Relaxed point defects in ZnAlAsSe (Pmn21)

Each is one defect in a periodic cell, named by the atoms that it adds and removes. Nearby atoms may have rearranged, and its site needn't be the most stable one. Unless it was free, the lattice is the bulk crystal's, which may come from another functional.

One interstitial As atom (Al12As13Se12Zn12, charge +3), relaxed in r2SCAN:
49
Lattice="0 8.0082 -5.6771 0 8.0082 5.6771 12.0259 0 0" pbc="T T T"
Se 2.017 8.938 -4.174
Se 5.957 9.004 -4.203
Se 10.08 8.991 -4.216
Zn 5.927 6.891 -2.852
Zn 10.109 6.888 -2.86
Al 2.007 10.986 -2.874
Zn 2 6.889 -2.768
Al 5.842 10.971 -2.696
Al 10.189 10.961 -2.717
As 0.032 2.923 -1.464
As 3.978 2.929 -1.472
As 8.016 3.056 -1.453
Se 8.019 7.208 -1.517
As 8.021 11.044 -1.459
As 0.097 10.971 -1.363
As 3.905 10.977 -1.351
Se 4.019 6.973 -1.319
Se 12.01 6.967 -1.316
Al 8.027 5.259 -0.257
Al 0.056 4.881 -0.073
Al 3.951 4.883 -0.077
Zn 8.022 0.947 -0.041
Zn 0.081 1.01 -0.021
Zn 3.947 1.023 -0.024
Al 0.027 12.972 0.029
Al 3.981 12.98 0.036
Al 8.02 13.013 0.041
Zn 0.033 9.017 0.057
Zn 3.984 9.019 0.063
Zn 8.026 9.109 0.06
As 7.998 3.249 1.367
As 2.003 4.96 1.402
As 6.036 5.015 1.368
As 10.001 5.009 1.375
As 2.002 13.016 1.425
As 6.009 12.983 1.388
As 10.029 12.974 1.388
Se 2.007 8.941 1.51
Se 6.031 8.989 1.48
Se 10.017 8.989 1.48
Al 2.002 11.009 2.79
Al 5.95 11.024 2.835
Al 10.087 11.019 2.84
Zn 2.017 6.88 2.857
Zn 6.024 6.96 2.891
Zn 10.031 6.958 2.89
Se 0.006 6.952 4.304
Se 4.025 6.959 4.308
Se 8.026 6.978 4.301

One interstitial As atom (Al12As13Se12Zn12, charge -1), relaxed in r2SCAN:
49
Lattice="0 8.0082 -5.6771 0 8.0082 5.6771 12.0259 0 0" pbc="T T T"
Se 1.946 8.981 -4.187
Se 5.935 8.987 -4.184
Se 9.959 8.964 -4.204
Zn 1.975 6.848 -2.896
Zn 9.983 6.844 -2.9
Zn 5.973 6.854 -2.899
Al 9.974 11.034 -2.915
Al 1.983 11.087 -2.939
Al 5.96 11.083 -2.923
As 7.954 11.033 -1.551
As 12.014 11.065 -1.587
Se 12.012 6.938 -1.456
Se 7.962 6.959 -1.451
As 3.976 11.028 -1.534
As 3.918 3.011 -1.403
As 11.953 3.034 -1.379
Se 3.983 7.009 -1.428
As 7.923 3.077 -1.338
Zn 0.365 9.081 -0.351
Zn 7.942 9.068 -0.211
Zn 4.145 9.107 -0.105
Zn 3.936 1.082 0.032
Zn 7.933 1.094 0.023
Zn 11.976 1.065 0.007
Al 3.964 5.017 -0.025
Al 11.985 4.999 0.037
Al 3.946 12.927 -0.014
Al 11.959 12.91 0.016
Al 7.936 5.032 0.051
Al 7.937 12.864 0.063
As 9.963 5.039 1.399
As 1.981 5.082 1.37
As 5.93 5.091 1.401
As 1.951 12.917 1.369
As 5.922 12.899 1.401
As 9.96 12.872 1.406
Se 2.31 9.002 1.453
Se 5.949 8.997 1.519
Se 11.393 8.983 1.73
As 9.027 8.897 1.853
Al 1.923 10.975 2.847
Zn 5.907 6.949 2.93
Zn 1.895 6.975 2.862
Al 9.915 10.912 2.88
Al 5.938 10.999 2.913
Zn 9.795 6.863 2.96
Se 11.928 6.946 4.389
Se 3.901 6.994 4.383
Se 7.837 6.917 4.505

One interstitial As atom (Al12As13Se12Zn12, charge -3), loosely relaxed in r2SCAN:
49
Lattice="0 8.0082 -5.6771 0 8.0082 5.6771 12.0259 0 0" pbc="T T T"
Se 1.954 8.948 -4.251
Se 5.925 9.07 -4.329
Se 9.97 8.871 -4.234
Zn 5.796 6.877 -3.16
Al 6.034 11.095 -2.955
Zn 1.969 6.791 -2.941
Zn 9.888 6.849 -2.869
Al 1.959 11.009 -2.931
Al 10.036 10.709 -2.68
Se 7.707 7.011 -1.768
As 3.803 3.028 -1.587
As 4.011 10.965 -1.598
Se 0.012 6.933 -1.511
Se 3.968 6.974 -1.476
As 7.981 3.22 -1.369
As 0.065 10.885 -1.429
As 7.942 10.931 -1.442
As 12.011 3.339 -1.094
Zn 3.924 1.188 -0.074
Al 3.958 4.958 -0.072
Zn 0.076 8.906 -0.058
Zn 7.985 8.967 -0.072
Zn 4.2 9.062 -0.102
Al 3.912 12.855 -0.083
Al 11.973 12.924 -0.062
Zn 7.993 1.203 -0.047
Zn 11.943 1.177 -0.034
Al 7.955 12.927 -0.035
Al 8.223 5.431 0.143
Al 11.848 5.258 0.327
As 9.598 7.485 0.742
As 6.018 5.06 1.291
As 1.931 12.858 1.321
As 5.903 12.873 1.263
As 9.962 12.982 1.319
As 2.013 5.062 1.437
Se 2.302 8.857 1.358
Se 6.048 9.016 1.533
As 9.972 4.607 1.696
Se 11.425 9.623 2.111
Al 1.546 10.845 2.721
Zn 5.964 6.904 2.84
Zn 9.924 6.708 2.945
Zn 2.051 6.95 2.896
Al 5.959 11.057 2.895
Al 10.075 11.278 3.053
Se 12.001 6.995 4.334
Se 3.999 6.985 4.395
Se 7.924 7.008 4.395

One interstitial As atom (Al12As13Se12Zn12, charge +2, atomic moments summing to 0.6 μB), loosely relaxed in r2SCAN:
49
Lattice="0 8.0082 -5.6771 0 8.0082 5.6771 12.0259 0 0" pbc="T T T"
Se 10.198 8.821 -4.165
Se 2.038 8.955 -4.163
Se 5.997 9.024 -4.226
Zn 5.968 6.934 -2.857
Zn 10.118 6.784 -2.788
Zn 2.009 6.889 -2.798
Al 10.151 10.9 -2.768
Al 2.031 11.001 -2.846
Al 5.942 11.099 -2.831
As 0.029 2.907 -1.451
As 8.026 3.085 -1.452
Se 8.028 7.186 -1.469
As 8.026 11.037 -1.479
As 3.965 2.999 -1.427
Se 4.012 7.031 -1.36
As 0.076 10.946 -1.394
As 3.997 11.01 -1.418
Se 0.019 6.944 -1.303
Al 0.03 4.871 -0.053
Al 7.852 5.284 -0.119
Zn 8.127 0.832 0.036
Zn 0.107 0.981 -0.013
Zn 3.972 1.072 0.004
Al 3.906 4.992 -0.042
Zn 4.001 9.08 0.027
Zn 8.007 9.153 0.047
Al 0.021 12.934 0.013
Al 3.994 12.972 0.025
Al 8.024 12.961 0.031
Zn 0.028 9.016 0.057
As 8.173 3.143 1.147
As 1.957 4.967 1.413
As 10.002 4.983 1.352
As 5.879 5.138 1.385
As 10.033 12.931 1.39
As 2 12.996 1.411
As 6.019 13.002 1.402
Se 10.007 8.945 1.488
Se 2.023 8.958 1.502
Se 6.016 9.042 1.498
Al 2.007 11.011 2.81
Al 10.092 10.982 2.839
Zn 1.995 6.889 2.853
Zn 9.992 6.909 2.903
Zn 5.912 7.018 2.893
Al 5.927 11.055 2.866
Se 7.978 6.944 4.289
Se 12.01 6.932 4.302
Se 3.964 7.001 4.357

One interstitial As atom (Al12As13Se12Zn12, charge -2, atomic moments summing to 0.3 μB), relaxed in r2SCAN:
49
Lattice="0 8.0082 -5.6771 0 8.0082 5.6771 12.0259 0 0" pbc="T T T"
Se 2.002 8.923 -4.208
Se 9.97 8.87 -4.205
Se 5.97 8.953 -4.237
Zn 2.039 6.779 -2.944
Zn 5.953 6.82 -2.927
Al 9.98 10.902 -2.885
Al 1.947 11 -2.899
Al 5.966 11.027 -2.936
Zn 9.972 6.779 -2.784
Al 10.057 3.664 -2.366
As 7.901 2.936 -1.457
As 3.935 2.982 -1.536
Se 0.084 6.915 -1.515
Se 7.886 6.954 -1.451
As 11.987 10.939 -1.509
As 3.972 10.951 -1.543
As 7.939 10.985 -1.544
Se 3.984 6.936 -1.426
As 0.21 3.115 -1.121
Al 8 4.923 -0.086
Zn 4.002 9.033 -0.073
Zn 11.992 8.977 -0.104
Al 3.945 12.886 -0.072
Al 11.935 12.92 -0.076
Al 7.963 12.95 -0.104
Zn 7.99 1.024 -0.016
Zn 11.981 1.027 0.016
Zn 3.976 1.105 -0.026
Al 3.952 4.924 -0.048
Zn 7.915 9.128 -0.036
Al 0.001 5.111 0.108
As 9.889 8.3 0.915
As 5.972 4.992 1.315
As 1.936 12.874 1.294
As 5.955 12.921 1.291
As 9.926 13.041 1.258
As 9.963 4.813 1.367
Se 2.057 8.909 1.387
Se 5.936 8.968 1.445
As 2.025 5.042 1.452
Se 11.031 9.75 2.406
Zn 9.919 6.76 2.777
Zn 5.931 6.888 2.804
Al 1.855 10.929 2.79
Al 5.959 10.999 2.8
Zn 1.999 6.947 2.897
Se 7.931 6.986 4.256
Se 11.961 6.965 4.28
Se 3.986 6.984 4.352

One interstitial Al atom (Al13As12Se12Zn12, charge +3), loosely relaxed in r2SCAN:
49
Lattice="0 8.0082 -5.6771 0 8.0082 5.6771 12.0259 0 0" pbc="T T T"
Se 2.008 8.997 -4.18
Se 5.96 8.995 -4.183
Se 10.005 9.051 -4.219
Zn 2.031 6.92 -2.823
Zn 5.963 6.917 -2.827
Al 2.01 11.043 -2.848
Al 5.97 11.039 -2.848
Zn 10.002 6.722 -2.685
Al 10.003 11.062 -2.682
As 8.014 3.026 -1.457
As 11.989 3.034 -1.459
As 3.989 2.993 -1.407
Se 3.997 7.028 -1.352
Se -0.001 7.062 -1.377
Se 7.985 7.066 -1.371
As 0.025 11.02 -1.436
As 3.989 11.014 -1.448
As 7.954 11.018 -1.437
Zn 0.132 0.983 -0.013
Zn 3.979 1.05 0.014
Zn 7.833 0.982 -0.017
Al 10.002 2.96 -0.019
Al 3.992 5.001 -0.024
Al 0.084 5.091 -0.004
Al 7.896 5.089 -0.007
Zn 0.021 9.116 0.026
Zn 3.987 9.099 -0.002
Zn 7.975 9.12 0.033
Al 0.021 12.976 -0.001
Al 3.989 12.969 -0.004
Al 7.962 12.972 0.002
As 10.004 13.039 1.327
As 2.021 5.004 1.4
As 5.962 4.999 1.398
As 10.001 5 1.37
As 1.989 13.016 1.409
As 5.991 13.014 1.406
Se 1.994 8.986 1.492
Se 5.988 8.984 1.487
Se 10.011 8.96 1.453
Al 10.003 11.041 2.679
Zn 2.039 6.92 2.848
Zn 5.936 6.915 2.844
Al 2.098 11.023 2.766
Al 5.88 11.02 2.763
Zn 9.997 7.032 2.962
Se 0.007 6.987 4.292
Se 3.988 7.004 4.341
Se 7.963 6.982 4.294

One interstitial Al atom (Al13As12Se12Zn12, charge +2, atomic moments summing to 0.5 μB), relaxed in r2SCAN:
49
Lattice="0 8.0082 -5.6771 0 8.0082 5.6771 12.0259 0 0" pbc="T T T"
Se 2.009 8.997 -4.168
Se 5.959 9.001 -4.173
Se 10.002 8.969 -4.142
Zn 2.022 6.911 -2.819
Zn 5.968 6.914 -2.825
Al 2.007 11.046 -2.841
Al 5.975 11.046 -2.839
Zn 9.997 6.787 -2.706
Al 10.004 11.043 -2.7
As 0.018 3.024 -1.491
As 7.96 3.02 -1.491
As 3.989 2.995 -1.424
Se 0.001 7.038 -1.361
Se 3.996 7.019 -1.351
Se 7.974 7.04 -1.351
As 0.019 11.023 -1.431
As 3.989 11.02 -1.444
As 7.962 11.016 -1.43
Zn 0.116 1.005 -0.004
Zn 7.856 1.007 -0.002
Zn 3.98 1.061 0.012
Al 10.002 2.922 -0.025
Al 3.992 4.987 -0.021
Al 7.913 5.048 -0.001
Al 0.067 5.05 -0.002
Zn 0.011 9.108 0.022
Zn 3.991 9.096 -0.005
Zn 7.978 9.107 0.034
Al 0.004 12.988 0.001
Al 3.988 12.995 -0.025
Al 7.971 12.982 0
As 9.999 13.036 1.348
As 2.017 5.003 1.401
As 5.965 5.004 1.404
As 10.004 5.01 1.402
As 1.995 13.032 1.38
As 5.981 13.032 1.376
Se 2 8.989 1.475
Se 5.981 8.989 1.477
Se 10.011 8.975 1.458
Al 10.002 11.044 2.715
Zn 2.028 6.927 2.843
Zn 5.96 6.929 2.845
Al 2.092 11.039 2.752
Al 5.886 11.043 2.752
Zn 10 7.001 2.932
Se 0.007 7 4.299
Se 3.992 7.022 4.32
Se 7.975 7 4.306

Se in place of one Al atom (Al11As12Se13Zn12, charge +3), relaxed in r2SCAN:
48
Lattice="0 8.0082 -5.6771 0 8.0082 5.6771 12.0259 0 0" pbc="T T T"
Se 2.019 8.964 -4.215
Se 6.011 8.982 -4.208
Se 10.004 8.952 -4.211
Al 6.009 11.019 -2.887
Zn 2.056 6.901 -2.836
Zn 6.016 6.919 -2.846
Zn 9.974 6.889 -2.83
Al 1.991 10.926 -2.821
Al 10.027 10.91 -2.815
As 12.024 2.913 -1.473
As 4.038 2.982 -1.459
As 7.987 2.978 -1.455
As 8.007 11.049 -1.487
As 12.023 10.997 -1.46
As 4.01 11.051 -1.487
Se 4.01 7.043 -1.365
Se 8.022 7.039 -1.359
Se 0.003 7.103 -1.357
Al 4.084 4.981 -0.115
Al 7.936 4.975 -0.11
Zn 4.042 1.056 -0.01
Zn 7.981 1.053 -0.004
Se 0 4.919 0.016
Zn 4.015 9.117 -0.009
Zn 8.022 9.117 -0.007
Al 4.019 13.008 -0.026
Al 8.002 13.008 -0.027
Al 12.025 12.973 0.015
Zn 12.023 0.999 0.101
Zn 12.023 9.146 0.108
As 2.103 4.988 1.447
As 6.009 5.017 1.402
As 9.922 4.97 1.449
Se 6.015 9.023 1.436
As 2.009 13.028 1.365
As 6.013 13.023 1.366
As 10.015 13.019 1.366
Se 2.007 9.036 1.498
Se 10.021 9.02 1.505
Zn 6.011 6.964 2.817
Al 6.012 11.049 2.782
Al 2.095 11.094 2.807
Al 9.926 11.082 2.806
Zn 1.989 7.001 2.872
Zn 10.037 6.982 2.877
Se 0.002 7.008 4.306
Se 4.009 7.015 4.277
Se 8.016 7.015 4.276

Se in place of one Al atom (Al11As12Se13Zn12, charge +1), relaxed in r2SCAN:
48
Lattice="0 8.0082 -5.6771 0 8.0082 5.6771 12.0259 0 0" pbc="T T T"
Se 2.058 9.002 -4.248
Se 6.012 8.985 -4.216
Se 9.964 9.006 -4.249
Zn 2.023 6.951 -2.854
Zn 9.997 6.952 -2.859
Al 6.015 11.013 -2.859
Zn 6.007 6.915 -2.833
Al 2.011 10.934 -2.786
Al 10.02 10.94 -2.79
Se 12.02 7.343 -1.596
As 4.029 3.003 -1.482
As 7.989 3.003 -1.483
As 12.024 2.869 -1.441
Se 4.001 7.02 -1.356
Se 8.018 7.02 -1.363
As 4.025 10.995 -1.442
As 8.005 10.996 -1.445
As 0.002 11.065 -1.444
Al 4.042 4.968 -0.066
Al 7.985 4.969 -0.071
Zn 4.044 1.077 -0.042
Zn 7.979 1.076 -0.044
Se 0.007 4.92 0.036
Zn 4.015 9.082 0.036
Zn 8.017 9.081 0.031
Zn 12.022 9.154 0.008
Al -0.001 13.004 0.007
Al 4.002 12.978 -0.019
Al 8.022 12.976 -0.018
Zn 12.023 1.002 0.101
As 6.015 4.99 1.388
As 2.004 13.03 1.382
As 6.01 13.031 1.354
As 10.019 13.03 1.381
As 2.092 4.926 1.484
As 9.938 4.931 1.475
Se 1.979 9.017 1.493
Se 6.017 8.993 1.486
Se 10.044 9.02 1.498
Zn 6.014 6.912 2.84
Al 2.038 11.075 2.821
Al 6.009 11.062 2.779
Al 9.982 11.08 2.825
Zn 1.976 6.954 2.852
Zn 10.05 6.952 2.851
Se -0.001 7.015 4.321
Se 3.998 6.995 4.284
Se 8.028 6.992 4.285

Se in place of one Al atom (Al11As12Se13Zn12, charge +2, atomic moments summing to 0.6 μB), relaxed in r2SCAN:
48
Lattice="0 8.0082 -5.6771 0 8.0082 5.6771 12.0259 0 0" pbc="T T T"
Se 2.039 8.985 -4.233
Se 6.01 8.981 -4.216
Se 9.982 8.983 -4.232
Al 6.012 11.015 -2.874
Zn 2.044 6.93 -2.848
Zn 6.014 6.917 -2.839
Zn 9.984 6.928 -2.848
Al 2.004 10.93 -2.802
Al 10.02 10.927 -2.801
As 4.036 2.992 -1.47
As 7.985 2.99 -1.469
Se 0 7.279 -1.505
As -0.001 11.035 -1.456
As 4.019 11.025 -1.466
As 8.005 11.024 -1.465
As 12.024 2.876 -1.449
Se 4.008 7.035 -1.359
Se 8.021 7.033 -1.359
Al 4.062 4.976 -0.093
Al 7.964 4.973 -0.091
Zn 4.042 1.063 -0.032
Zn 7.978 1.061 -0.031
Se 0 4.895 0.027
Zn 4.015 9.108 0.012
Zn 8.014 9.107 0.012
Al -0.001 12.986 0.014
Al 4.009 12.99 -0.019
Al 8.015 12.989 -0.018
Zn 12.023 0.994 0.102
Zn 12.022 9.163 0.065
As 6.012 5.005 1.396
As 2.004 13.027 1.378
As 6.012 13.028 1.36
As 10.02 13.024 1.379
As 2.08 4.948 1.456
As 9.946 4.945 1.458
Se 1.991 9.024 1.501
Se 6.014 9.003 1.464
Se 10.033 9.022 1.504
Zn 6.012 6.935 2.838
Al 2.067 11.083 2.819
Al 6.011 11.055 2.777
Al 9.955 11.081 2.821
Zn 1.975 6.969 2.862
Zn 10.051 6.965 2.865
Se 0.002 7.007 4.319
Se 3.997 6.998 4.28
Se 8.028 6.996 4.279

As in place of one Zn atom (Al12As13Se12Zn11, charge +3), relaxed in r2SCAN:
48
Lattice="0 8.0082 -5.6771 0 8.0082 5.6771 12.0259 0 0" pbc="T T T"
Se 1.97 9.026 -4.231
Se 6.009 8.984 -4.183
Se 10.04 9.02 -4.221
Zn 6.012 6.884 -2.859
Al 6.01 11.06 -2.893
Zn 1.994 6.841 -2.777
Zn 10.021 6.843 -2.78
Al 1.998 11.144 -2.816
Al 10.021 11.14 -2.818
As 0.003 3.06 -1.483
As 4.018 10.966 -1.482
As 8.002 10.969 -1.483
As 12.023 11.043 -1.461
As 4.035 3.016 -1.437
As 7.996 3.013 -1.437
Se 4.007 7.031 -1.401
Se 8.011 7.029 -1.395
Se 12.021 7.024 -1.364
Zn 4.115 1.063 -0.072
Zn 7.908 1.061 -0.069
As 12.021 1.081 0.01
Al 4.028 5.009 -0.032
Al 7.996 5.004 -0.031
Zn 4.042 9.068 0.007
Zn 7.983 9.073 0.005
Zn 12.018 9.111 0.013
Al 4.018 12.934 -0.025
Al 8.004 12.937 -0.028
Al 0.001 5.067 0.086
Al 12.024 12.923 0.083
As 2.024 5.046 1.384
As 6.011 5.024 1.363
As 10.001 5.04 1.381
Se 2.005 8.999 1.448
As 2.01 12.988 1.405
As 6.011 12.977 1.362
As 10.007 12.992 1.4
Se 6.013 8.982 1.487
Se 10.014 8.998 1.454
Zn 6.009 6.911 2.842
Zn 2.111 6.976 2.82
Zn 9.911 6.97 2.816
Al 2.113 10.986 2.802
Al 6.016 11.027 2.81
Al 9.92 10.992 2.802
Se -0.001 7.036 4.321
Se 4.013 6.986 4.334
Se 8.008 6.986 4.33

Zn in place of one Se atom (Al12As12Se11Zn13, charge +4), relaxed in r2SCAN:
48
Lattice="0 8.0082 -5.6771 0 8.0082 5.6771 12.0259 0 0" pbc="T T T"
Se 2.039 8.978 -4.178
Se 6.014 8.969 -4.173
Se 9.987 8.964 -4.176
Al 6.014 11.018 -2.872
Zn 2.025 6.924 -2.796
Zn 6.015 6.894 -2.841
Zn 10.002 6.909 -2.793
Al 2.068 11 -2.81
Al 9.96 10.991 -2.814
As 0 3.056 -1.476
As -0.001 11.003 -1.523
As 4.072 2.975 -1.423
As 7.95 2.966 -1.429
Se 0.001 6.969 -1.389
Se 4.016 6.973 -1.37
Se 8.012 6.962 -1.367
As 4.037 10.998 -1.441
As 7.99 10.997 -1.444
Zn 0.005 9.044 -0.155
Zn 4.247 9.036 -0.126
Zn 7.771 9.032 -0.142
Zn 4.047 1.099 0.049
Zn 7.979 1.092 0.046
Al 4.066 4.949 -0.024
Al 7.963 4.936 -0.026
Al 4.05 12.944 -0.014
Al 7.976 12.936 -0.009
Al 0.001 5.087 0.093
Al 12.024 12.563 0.261
Zn 12.024 1.491 0.379
As 2.034 4.909 1.357
As 9.991 4.9 1.353
As 6.015 4.996 1.411
As 6.012 12.995 1.392
As 9.983 13.045 1.374
As 2.041 13.059 1.369
Se 6.018 8.935 1.533
Se 2.024 9.007 1.491
Se 10.03 8.991 1.506
Zn 2.527 6.84 2.581
Zn 9.487 6.829 2.575
Zn 0.019 9.119 2.791
Al 6.01 11.029 2.796
Zn 6.018 6.86 2.911
Al 9.882 11.139 2.871
Al 2.146 11.157 2.87
Se 4.037 7.018 4.389
Se 7.993 7.007 4.392

Zn in place of one Se atom (Al12As12Se11Zn13, charge -2), relaxed in r2SCAN:
48
Lattice="0 8.0082 -5.6771 0 8.0082 5.6771 12.0259 0 0" pbc="T T T"
Se 1.954 9.022 -4.238
Se 5.966 9.033 -4.212
Se 9.942 9.019 -4.185
Zn 1.964 6.905 -2.927
Zn 10.049 6.878 -2.879
Al 2.008 11.025 -2.896
Al 10.021 11.04 -2.874
Zn 6.003 6.947 -2.824
Al 6.018 11.055 -2.837
As 3.973 3.008 -1.544
As 8.028 3.021 -1.471
As 12.005 3.171 -1.484
As 0.006 10.895 -1.51
As 4.002 11.043 -1.467
Se 3.974 7.022 -1.391
Se 8.036 7.028 -1.37
Se 0.005 7.073 -1.374
As 8.024 11.045 -1.44
Al 11.885 13.06 -0.434
Zn 11.846 1.202 -0.114
Al 4.025 4.95 -0.081
Zn 3.922 1.106 -0.03
Zn 7.989 1.099 -0.003
Al 8.07 4.985 -0.008
Al 0.003 5.062 -0.013
Zn 3.934 9.123 0.011
Zn 8.151 9.118 0.045
Al 3.98 13.013 -0.008
Al 7.967 13.003 0.04
Zn 12.008 9.102 0.094
As 1.862 13.052 1.209
As 2.057 4.97 1.308
As 6.029 4.985 1.333
As 10.037 12.989 1.313
As 10.046 5.057 1.424
Se 6.036 9.004 1.422
As 5.965 13.003 1.424
Se 2.005 8.966 1.525
Se 10.059 8.925 1.596
Al 1.936 11.089 2.728
Zn 6.08 6.915 2.777
Al 6.016 11.014 2.823
Al 10.03 11.045 2.778
Zn 2.073 6.563 3.115
Zn 10.227 6.346 3.571
Se 4.188 7.016 4.321
Se 7.965 7.012 4.352
Zn 0.279 7.328 4.352

Zn in place of one Se atom (Al12As12Se11Zn13, charge -4), loosely relaxed in r2SCAN:
48
Lattice="0 8.0082 -5.6771 0 8.0082 5.6771 12.0259 0 0" pbc="T T T"
Zn 12.021 8.204 -5.265
Se 6.01 9.056 -4.205
Se 2.093 9.015 -4.092
Se 9.936 9.036 -4.095
Al 1.95 11.103 -2.862
Al 6.015 11.118 -2.871
Al 10.08 11.12 -2.861
Zn 2.034 6.852 -2.826
Zn 6.017 6.948 -2.842
Zn 9.999 6.87 -2.839
As 12.017 2.795 -1.475
As 3.983 3.006 -1.523
As 8.031 3.02 -1.522
As 4.013 11.131 -1.503
As 8.019 11.139 -1.5
Se -0.001 7.054 -1.377
Se 7.992 7.053 -1.35
As 0.004 11.187 -1.421
Se 4.046 7.035 -1.348
Al 0.002 13.75 -0.505
Al 12.02 4.885 -0.181
Al 3.996 4.956 -0.05
Al 8.03 4.972 -0.056
Zn -0.001 9.209 -0.056
Zn 3.97 1.086 -0.033
Zn 8.052 1.107 -0.024
Zn 3.962 9.21 -0.042
Zn 8.081 9.222 -0.034
Al 3.975 13.046 0.03
Al 8.054 13.069 0.023
As 1.985 4.986 1.274
As 6.015 5.043 1.327
As 10.037 5.004 1.275
As 1.912 13.037 1.304
As 10.118 13.051 1.295
Se 2.038 9.009 1.396
Se 6.018 9.033 1.419
Se 9.997 9.015 1.41
As 6.017 13.031 1.383
Al 1.937 11.05 2.72
Al 10.08 11.066 2.721
Al 6.009 11.043 2.805
Zn 6.01 6.95 2.862
Zn 1.652 6.42 3.249
Zn 10.385 6.426 3.261
Zn 0.017 8.104 3.723
Se 4.022 7.019 4.291
Se 8 7.053 4.291

Zn in place of one Se atom (Al12As12Se11Zn13, charge +3, atomic moments summing to 0.5 μB), loosely relaxed in r2SCAN:
48
Lattice="0 8.0082 -5.6771 0 8.0082 5.6771 12.0259 0 0" pbc="T T T"
Se 2.025 8.993 -4.208
Se 6.014 8.98 -4.195
Se 9.999 8.987 -4.207
Al 6.013 11.017 -2.867
Zn 2.009 6.946 -2.801
Zn 6.016 6.908 -2.839
Zn 10.021 6.939 -2.797
Al 2.052 11.017 -2.832
Al 9.973 11.012 -2.832
As 0.004 3.039 -1.546
As -0.001 10.981 -1.523
As 4.044 3.003 -1.442
As 7.985 2.998 -1.447
Se 0.003 6.979 -1.369
Se 4.011 7.001 -1.366
Se 8.018 6.998 -1.364
As 4.024 10.995 -1.448
As 8 10.991 -1.447
Zn 0.006 9.057 -0.079
Zn 4.132 9.058 -0.051
Zn 4.042 1.099 0.014
Zn 7.983 1.097 0.012
Al -0.001 5.005 0.035
Al 4.045 4.973 -0.018
Al 7.983 4.967 -0.02
Zn 7.889 9.055 -0.049
Al 4.04 12.962 -0.035
Al 7.991 12.957 -0.033
Zn -0.001 1.367 0.226
Al 0.003 12.586 0.229
As 2.012 4.945 1.365
As 10.012 4.94 1.366
As 6.014 4.997 1.401
As 6.015 13.015 1.37
As 2.039 13.073 1.363
As 9.992 13.069 1.364
Se 1.978 9.033 1.487
Se 6.01 8.977 1.515
Se 10.055 9.025 1.486
Zn 2.316 6.885 2.671
Zn 9.71 6.883 2.669
Al 2.103 11.123 2.827
Al 6.014 11.056 2.804
Al 9.929 11.116 2.825
Zn 6.016 6.896 2.86
Zn 0.003 8.543 3.219
Se 4.021 7.024 4.345
Se 8.01 7.018 4.346

Zn in place of one Se atom (Al12As12Se11Zn13, charge -1, atomic moments summing to 0.5 μB), relaxed in r2SCAN:
48
Lattice="0 8.0082 -5.6771 0 8.0082 5.6771 12.0259 0 0" pbc="T T T"
Se 5.979 9.02 -4.207
Se 10.008 8.951 -4.24
Se 2.034 9.087 -4.186
Zn 1.963 6.947 -2.907
Zn 10.015 6.883 -2.852
Al 10.02 10.961 -2.903
Al 6.029 11.056 -2.851
Zn 5.998 6.936 -2.825
Al 2.005 11.101 -2.837
As 3.95 3.059 -1.54
As 12.022 3.108 -1.493
As 12.002 10.902 -1.488
As 8.033 10.995 -1.452
As 4.022 11.076 -1.472
As 7.997 2.982 -1.45
Se 3.972 7.032 -1.387
Se 8.016 7.02 -1.359
Se 12.017 7.031 -1.377
Al 11.704 12.97 -0.251
Zn 3.973 1.143 -0.047
Zn 7.995 1.056 0.012
Zn 0.048 1.197 -0.025
Al 0.014 5.017 -0.014
Al 4.003 4.983 -0.041
Al 8.038 4.968 -0.018
Zn 4.038 9.14 -0.037
Al 7.929 12.958 0.024
Al 3.945 13.053 -0.043
Zn 8.138 9.092 0.069
Zn 11.961 9.066 0.061
As 1.816 13.127 1.177
As 6.024 4.997 1.347
As 10.038 4.966 1.385
As 2.025 5.056 1.374
Se 2.043 9.078 1.408
As 9.921 12.937 1.416
As 5.924 13.018 1.397
Se 6.043 9.004 1.456
Se 10.069 8.861 1.613
Al 1.936 11.149 2.705
Zn 6.108 6.911 2.813
Zn 2.109 7.014 2.829
Al 5.996 11.038 2.822
Al 10.003 10.961 2.822
Zn 10.271 6.168 3.502
Se 8.046 6.967 4.346
Se 4.131 7.065 4.28
Zn 0.309 7.225 4.386

Zn in place of one Se atom (Al12As12Se11Zn13, charge -3, atomic moments summing to 0.5 μB), loosely relaxed in r2SCAN:
48
Lattice="0 8.0082 -5.6771 0 8.0082 5.6771 12.0259 0 0" pbc="T T T"
Zn 0.01 8.195 -5.051
Se 6.022 9.053 -4.227
Se 9.928 9.069 -4.058
Se 2.138 9.012 -4.047
Zn 6.019 6.956 -2.857
Al 6.002 11.104 -2.876
Zn 2.05 6.847 -2.797
Zn 9.994 6.882 -2.836
Al 1.974 11.112 -2.847
Al 10.066 11.154 -2.826
As 12.007 2.711 -1.487
As 3.986 2.994 -1.53
As 8.054 3.027 -1.541
As 4.014 11.099 -1.473
As 7.999 11.146 -1.502
Se 0 7.012 -1.375
Se 7.99 7.038 -1.361
As 0.018 11.243 -1.419
Se 4.056 7.024 -1.345
Al 0.168 13.69 -0.379
Al 12.014 4.818 -0.169
Al 3.997 4.946 -0.056
Al 8.019 4.964 -0.058
Zn 0.019 9.214 -0.087
Zn 7.987 9.206 -0.082
Zn 3.983 1.066 -0.047
Zn 8.069 1.118 -0.039
Zn 3.926 9.167 -0.017
Al 4.026 13.036 0.025
Al 8.074 13.077 0.001
As 1.982 4.974 1.273
As 6.006 5.027 1.327
As 10.026 5.019 1.286
Se 9.955 9.063 1.306
As 1.98 13.019 1.338
As 10.154 13.086 1.261
Se 1.989 8.938 1.434
Se 5.99 9.026 1.422
As 6.055 13.038 1.38
Al 1.932 10.999 2.733
Al 10.096 11.075 2.695
Zn 6.012 6.936 2.849
Zn 10.198 6.906 2.83
Al 6.02 11.045 2.797
Zn 1.66 6.482 3.188
Zn 11.941 7.927 3.996
Se 4.031 6.998 4.285
Se 8.014 7.061 4.264
